Relaxed structures from a DFT study of Ar on Cu's site in Cu (Fm-3m)

They can include metastable forms and reference structures, such as a clean host or a free molecule. Learned potentials proposed many of the starting structures, and made any amorphous part.

A periodic cell (ArCu215), relaxed in r2SCAN:
216
Lattice="0 10.7276 10.7276 10.7276 0 10.7276 10.7276 10.7276 0" pbc="T T T"
Ar 0 0 0
Cu 1.89 1.89 0
Cu 3.614 3.614 0
Cu 5.364 5.364 0
Cu 7.114 7.114 0
Cu 8.838 8.838 0
Cu 3.597 1.8 1.8
Cu 1.8 3.597 1.8
Cu 5.371 3.579 1.793
Cu 3.579 5.371 1.793
Cu 7.148 5.357 1.793
Cu 5.357 7.148 1.793
Cu 8.928 7.131 1.8
Cu 7.131 8.928 1.8
Cu 1.89 0 1.89
Cu 0 1.89 1.89
Cu 10.728 8.838 1.89
Cu 8.838 10.728 1.89
Cu 3.614 0 3.614
Cu 1.8 1.8 3.597
Cu 5.371 1.793 3.579
Cu 0 3.614 3.614
Cu 3.582 3.582 3.582
Cu 7.151 3.576 3.576
Cu 1.793 5.371 3.579
Cu 5.364 5.364 3.579
Cu 8.935 5.357 3.579
Cu 7.145 7.145 3.582
Cu 10.728 7.114 3.614
Cu 3.576 7.151 3.576
Cu 5.357 8.935 3.579
Cu 8.928 8.928 3.597
Cu 7.114 10.728 3.614
Cu 10.728 10.728 3.576
Cu 5.364 0 5.364
Cu 3.579 1.793 5.371
Cu 7.148 1.793 5.357
Cu 1.793 3.579 5.371
Cu 5.364 3.579 5.364
Cu 8.935 3.579 5.357
Cu 0 5.364 5.364
Cu 3.579 5.364 5.364
Cu 7.149 5.364 5.364
Cu 10.728 5.364 5.364
Cu 1.793 7.148 5.357
Cu 5.364 7.149 5.364
Cu 8.935 7.148 5.371
Cu 12.521 7.148 5.371
Cu 3.579 8.935 5.357
Cu 7.148 8.935 5.371
Cu 10.728 8.938 5.369
Cu 14.307 8.935 5.371
Cu 5.364 10.728 5.364
Cu 8.938 10.728 5.369
Cu 12.517 10.728 5.369
Cu 7.148 12.521 5.371
Cu 10.728 12.517 5.369
Cu 8.935 14.307 5.371
Cu 7.114 0 7.114
Cu 5.357 1.793 7.148
Cu 8.928 1.8 7.131
Cu 7.145 3.582 7.145
Cu 10.728 3.614 7.114
Cu 1.793 5.357 7.148
Cu 5.364 5.364 7.149
Cu 8.935 5.371 7.148
Cu 12.521 5.371 7.148
Cu 0 7.114 7.114
Cu 3.582 7.145 7.145
Cu 1.8 8.928 7.131
Cu 5.371 8.935 7.148
Cu 16.085 8.935 7.148
Cu 3.614 10.728 7.114
Cu 5.371 12.521 7.148
Cu 8.935 16.085 7.148
Cu 3.576 3.576 7.151
Cu 7.151 7.151 7.151
Cu 10.728 7.153 7.153
Cu 14.304 7.151 7.151
Cu 8.94 8.94 7.154
Cu 12.515 8.94 7.154
Cu 7.153 10.728 7.153
Cu 10.728 10.728 7.152
Cu 14.302 10.728 7.153
Cu 8.94 12.515 7.154
Cu 12.515 12.515 7.154
Cu 7.151 14.304 7.151
Cu 10.728 14.302 7.153
Cu 8.838 0 8.838
Cu 10.728 1.89 8.838
Cu 0 8.838 8.838
Cu 1.89 10.728 8.838
Cu 7.131 1.8 8.928
Cu 5.357 3.579 8.935
Cu 8.928 3.597 8.928
Cu 3.579 5.357 8.935
Cu 7.148 5.371 8.935
Cu 10.728 5.369 8.938
Cu 14.307 5.371 8.935
Cu 1.8 7.131 8.928
Cu 5.371 7.148 8.935
Cu 16.085 7.148 8.935
Cu 8.94 7.154 8.94
Cu 12.515 7.154 8.94
Cu 3.597 8.928 8.928
Cu 7.154 8.94 8.94
Cu 10.728 8.94 8.94
Cu 14.302 8.94 8.94
Cu 5.369 10.728 8.938
Cu 8.94 10.728 8.94
Cu 12.515 10.728 8.94
Cu 16.086 10.728 8.938
Cu 7.154 12.515 8.94
Cu 10.728 12.515 8.94
Cu 14.302 12.515 8.94
Cu 5.371 14.307 8.935
Cu 8.94 14.302 8.94
Cu 12.515 14.302 8.94
Cu 7.148 16.085 8.935
Cu 10.728 16.086 8.938
Cu 8.838 1.89 10.728
Cu 7.114 3.614 10.728
Cu 10.728 3.576 10.728
Cu 5.364 5.364 10.728
Cu 8.938 5.369 10.728
Cu 12.517 5.369 10.728
Cu 3.614 7.114 10.728
Cu 7.153 7.153 10.728
Cu 10.728 7.152 10.728
Cu 14.302 7.153 10.728
Cu 1.89 8.838 10.728
Cu 5.369 8.938 10.728
Cu 8.94 8.94 10.728
Cu 12.515 8.94 10.728
Cu 16.086 8.938 10.728
Cu 3.576 10.728 10.728
Cu 7.152 10.728 10.728
Cu 10.728 10.728 10.728
Cu 14.303 10.728 10.728
Cu 17.879 10.728 10.728
Cu 5.369 12.517 10.728
Cu 8.94 12.515 10.728
Cu 12.515 12.515 10.728
Cu 16.086 12.517 10.728
Cu 7.153 14.302 10.728
Cu 10.728 14.303 10.728
Cu 14.302 14.302 10.728
Cu 8.938 16.086 10.728
Cu 12.517 16.086 10.728
Cu 10.728 17.879 10.728
Cu 7.148 5.371 12.521
Cu 10.728 5.369 12.517
Cu 5.371 7.148 12.521
Cu 8.94 7.154 12.515
Cu 12.515 7.154 12.515
Cu 7.154 8.94 12.515
Cu 10.728 8.94 12.515
Cu 14.302 8.94 12.515
Cu 5.369 10.728 12.517
Cu 8.94 10.728 12.515
Cu 12.515 10.728 12.515
Cu 16.086 10.728 12.517
Cu 7.154 12.515 12.515
Cu 10.728 12.515 12.515
Cu 14.302 12.515 12.515
Cu 17.858 12.528 12.528
Cu 8.94 14.302 12.515
Cu 12.515 14.302 12.515
Cu 16.085 14.307 12.521
Cu 19.655 14.324 12.528
Cu 10.728 16.086 12.517
Cu 14.307 16.085 12.521
Cu 12.528 17.858 12.528
Cu 14.324 19.655 12.528
Cu 8.935 5.371 14.307
Cu 7.151 7.151 14.304
Cu 10.728 7.153 14.302
Cu 5.371 8.935 14.307
Cu 8.94 8.94 14.302
Cu 12.515 8.94 14.302
Cu 7.153 10.728 14.302
Cu 10.728 10.728 14.303
Cu 14.302 10.728 14.302
Cu 8.94 12.515 14.302
Cu 12.515 12.515 14.302
Cu 16.085 12.521 14.307
Cu 19.655 12.528 14.324
Cu 10.728 14.302 14.302
Cu 14.304 14.304 14.304
Cu 17.873 14.31 14.31
Cu 12.521 16.085 14.307
Cu 16.091 16.091 14.307
Cu 14.31 17.873 14.31
Cu 12.528 19.655 14.324
Cu 8.935 7.148 16.085
Cu 7.148 8.935 16.085
Cu 10.728 8.938 16.086
Cu 8.938 10.728 16.086
Cu 12.517 10.728 16.086
Cu 10.728 12.517 16.086
Cu 14.307 12.521 16.085
Cu 12.521 14.307 16.085
Cu 16.091 14.307 16.091
Cu 14.307 16.091 16.091
Cu 17.876 16.091 16.091
Cu 16.091 17.876 16.091
Cu 10.728 10.728 17.879
Cu 12.528 12.528 17.858
Cu 14.31 14.31 17.873
Cu 16.091 16.091 17.876
Cu 17.873 17.873 17.873
Cu 19.655 19.655 17.858
Cu 14.324 12.528 19.655
Cu 12.528 14.324 19.655
Cu 19.655 17.858 19.655
Cu 17.858 19.655 19.655
